Relaxed structures: Fm-3m Ar(110) on Cmc21 Bi2GeO5(100)

3 cells of Ar(110) on 2 of Bi2GeO5(100), with [001] along [001]; the film is strained by +3.5% and −0.1% in the plane and −1.3% along its normal. The learned potential PET-MAD placed the film on the substrate, for up to three pairs of terminations. DFT then relaxed up to 6 Å on each side of the interface, with the rest of the substrate held and the rest of the film rigid, and the same atoms of each slab alone.

The interface (Ar30Bi24Ge12O60), relaxed in r2SCAN+rVV10:
126
Lattice="5.356 0 0 0 10.9673 0 0 0 56" pbc="T T F"
O 4.488 0.635 6.809
O 1.809 4.865 6.807
O 4.488 6.119 6.809
O 1.809 10.349 6.807
Bi 2.648 1.027 7.701
Bi 5.326 4.469 7.696
Bi 2.648 6.511 7.701
Bi 5.326 9.953 7.696
O 0.733 0.476 9.188
O 3.412 5.014 9.186
O 0.733 5.96 9.188
O 3.412 10.497 9.186
O 3.947 2.351 10.02
O 1.27 3.139 10.018
O 3.947 7.835 10.02
O 1.27 8.623 10.018
Ge 0.226 1.696 10.307
Ge 2.904 3.795 10.306
Ge 0.226 7.18 10.307
Ge 2.904 9.279 10.306
O 0.362 1.156 11.954
O 3.04 4.335 11.952
O 0.362 6.64 11.954
O 3.04 9.819 11.952
Bi 2.695 1.226 12.952
Bi 0.017 4.258 12.952
Bi 2.695 6.71 12.952
Bi 0.017 9.741 12.952
O 4.139 0.052 14.222
O 1.461 5.431 14.222
O 4.139 5.536 14.222
O 1.461 10.915 14.222
O 1.461 2.69 14.252
O 4.139 2.794 14.252
O 1.461 8.173 14.252
O 4.139 8.278 14.252
Bi 0.017 1.516 15.522
Bi 2.695 3.968 15.522
Bi 0.017 6.999 15.522
Bi 2.695 9.451 15.522
O 3.13 1.806 16.635
O 0.452 3.678 16.635
O 3.13 7.29 16.635
O 0.452 9.161 16.635
O 1.132 0.492 18.155
Ge 2.844 1.027 18.155
Ge 0.166 4.457 18.155
O 3.81 4.992 18.155
O 1.132 5.975 18.155
Ge 2.844 6.511 18.155
Ge 0.166 9.94 18.155
O 3.81 10.476 18.155
O 3.13 1.806 19.675
O 0.452 3.678 19.675
O 3.13 7.29 19.675
O 0.452 9.161 19.675
Bi 0.017 1.516 20.788
Bi 2.695 3.968 20.788
Bi 0.017 6.999 20.788
Bi 2.695 9.451 20.788
O 4.139 0.052 22.087
O 1.461 2.69 22.058
O 4.139 2.794 22.058
O 1.461 5.431 22.087
O 4.139 5.536 22.087
O 1.461 8.173 22.058
O 4.139 8.278 22.058
O 1.461 10.915 22.087
Bi 2.695 1.226 23.357
Bi 0.017 4.258 23.357
Bi 2.695 6.71 23.357
Bi 0.017 9.741 23.357
O 0.333 1.169 24.346
O 3.007 4.306 24.339
O 0.327 6.663 24.334
O 3.013 9.8 24.348
Ge 0.22 1.681 26.001
Ge 2.898 3.799 25.995
Ge 0.221 7.168 25.992
Ge 2.899 9.286 26.003
O 3.955 2.365 26.302
O 1.28 3.114 26.303
O 3.958 7.851 26.303
O 1.278 8.6 26.302
O 0.747 0.449 27.099
O 3.426 5.033 27.089
O 0.757 5.926 27.072
O 3.422 10.512 27.11
Bi 2.647 1.033 28.618
Bi 5.33 4.46 28.6
Bi 2.65 6.522 28.598
Bi 5.328 9.943 28.62
O 4.526 6.15 29.43
O 4.516 0.657 29.463
O 1.835 4.849 29.461
O 1.833 10.33 29.483
Ar 3.748 3.811 31.927
Ar 3.523 7.931 31.953
Ar 3.583 0.385 32.682
Ar 0.951 5.878 33.395
Ar 0.958 2.334 33.926
Ar 0.899 9.436 33.922
Ar 3.622 5.775 35.959
Ar 3.623 2.107 36.162
Ar 3.601 9.429 36.165
Ar 0.941 0.289 37.866
Ar 0.941 3.945 37.866
Ar 0.941 7.601 37.866
Ar 3.619 2.117 39.673
Ar 3.619 5.773 39.673
Ar 3.619 9.429 39.673
Ar 0.941 0.289 41.48
Ar 0.941 3.945 41.48
Ar 0.941 7.601 41.48
Ar 3.619 2.117 43.286
Ar 3.619 5.773 43.286
Ar 3.619 9.429 43.286
Ar 0.926 0.281 45.229
Ar 0.926 3.937 45.229
Ar 0.926 7.593 45.229
Ar 3.579 2.1 47.155
Ar 3.579 5.755 47.155
Ar 3.579 9.411 47.155
Ar 0.904 0.279 48.993
Ar 0.904 3.935 48.993
Ar 0.904 7.591 48.993

The strained slab of Fm-3m Ar(110) alone (Ar30), relaxed in r2SCAN+rVV10:
30
Lattice="5.356 0 0 0 10.9673 0 0 0 30.24" pbc="T T F"
Ar 3.576 2.096 6.735
Ar 3.571 5.758 6.745
Ar 3.577 9.394 6.733
Ar 0.903 0.258 8.584
Ar 0.907 3.915 8.585
Ar 0.904 7.561 8.58
Ar 3.627 2.106 10.51
Ar 3.628 5.761 10.495
Ar 3.629 9.411 10.503
Ar 0.964 0.297 12.38
Ar 0.964 3.953 12.38
Ar 0.964 7.609 12.38
Ar 3.642 2.125 14.187
Ar 3.642 5.781 14.187
Ar 3.642 9.437 14.187
Ar 0.964 0.297 15.993
Ar 0.964 3.953 15.993
Ar 0.964 7.609 15.993
Ar 3.642 2.125 17.8
Ar 3.642 5.781 17.8
Ar 3.642 9.437 17.8
Ar 0.949 0.289 19.743
Ar 0.949 3.945 19.743
Ar 0.949 7.601 19.743
Ar 3.602 2.108 21.668
Ar 3.602 5.764 21.668
Ar 3.602 9.419 21.668
Ar 0.927 0.287 23.507
Ar 0.927 3.943 23.507
Ar 0.927 7.599 23.507
